Relaxed crystal structures

SrCaCo2N2 (P-4m2), relaxed in r2SCAN:
{"group": "P-4m2", "cell": {"a": 3.583, "c": 7.412}, "sites": [["Ca", "1a", 0, 0, 0], ["Sr", "1d", 0, 0, 0.5], ["Co", "2f", 0.5, 0.5, 0.2331], ["N", "2g", 0, 0.5, 0.2334]]}

SrCoN (P4/mmm), relaxed in r2SCAN:
{"group": "P4/mmm", "cell": {"a": 3.838, "c": 3.531}, "sites": [["Sr", "1c", 0.5, 0.5, 0], ["Co", "1b", 0, 0, 0.5], ["N", "1a", 0, 0, 0]]}

SrCaCo2N2 (Pmmm), relaxed in r2SCAN:
{"group": "Pmmm", "cell": {"a": 7.415, "b": 3.703, "c": 3.528}, "sites": [["Ca", "1a", 0, 0, 0], ["Sr", "1b", 0.5, 0, 0], ["Co", "2l", 0.234, 0.5, 0.5], ["N", "2k", 0.2353, 0.5, 0]]}

SrCaCo2N2 (P4/mmm), relaxed in r2SCAN:
{"group": "P4/mmm", "cell": {"a": 5.261, "c": 3.527}, "sites": [["Ca", "1a", 0, 0, 0], ["Sr", "1c", 0.5, 0.5, 0], ["Co", "2e", 0, 0.5, 0.5], ["N", "2f", 0, 0.5, 0]]}

Sr3CaCo4N4 (Pmmm), relaxed in r2SCAN:
{"group": "Pmmm", "cell": {"a": 10.676, "b": 5.35, "c": 3.529}, "sites": [["Ca", "1a", 0, 0, 0], ["Sr", "1b", 0.5, 0, 0], ["Sr", "2k", 0.2475, 0.5, 0], ["Co", "2j", 0.2405, 0, 0.5], ["Co", "1g", 0, 0.5, 0.5], ["Co", "1h", 0.5, 0.5, 0.5], ["N", "2i", 0.2406, 0, 0], ["N", "1e", 0, 0.5, 0], ["N", "1f", 0.5, 0.5, 0]]}

SrCa2Co3N3 (Cmmm), relaxed in r2SCAN:
{"group": "Cmmm", "cell": {"a": 15.532, "b": 5.2, "c": 3.527}, "sites": [["Sr", "2a", 0, 0, 0], ["Ca", "4g", 0.3335, 0, 0], ["Co", "4h", 0.1729, 0, 0.5], ["Co", "2c", 0.5, 0, 0.5], ["N", "4g", 0.1725, 0, 0], ["N", "2b", 0.5, 0, 0]]}

SrCa2Co3N3 (P42/mmc), relaxed in r2SCAN:
{"group": "P4_2/mmc", "cell": {"a": 3.573, "c": 21.899}, "sites": [["Sr", "2e", 0, 0, 0.25], ["Ca", "4g", 0, 0, 0.0805], ["Co", "2b", 0.5, 0.5, 0], ["Co", "4h", 0.5, 0.5, 0.1595], ["N", "2c", 0, 0.5, 0], ["N", "4i", 0, 0.5, 0.3404]]}

SrCa2Co3N3 (Pmmm), relaxed in r2SCAN:
{"group": "Pmmm", "cell": {"a": 3.547, "b": 3.606, "c": 10.962}, "sites": [["Sr", "1a", 0, 0, 0], ["Ca", "2q", 0, 0, 0.3392], ["Co", "2t", 0.5, 0.5, 0.1816], ["Co", "1h", 0.5, 0.5, 0.5], ["N", "2r", 0, 0.5, 0.1822], ["N", "1d", 0.5, 0, 0.5]]}
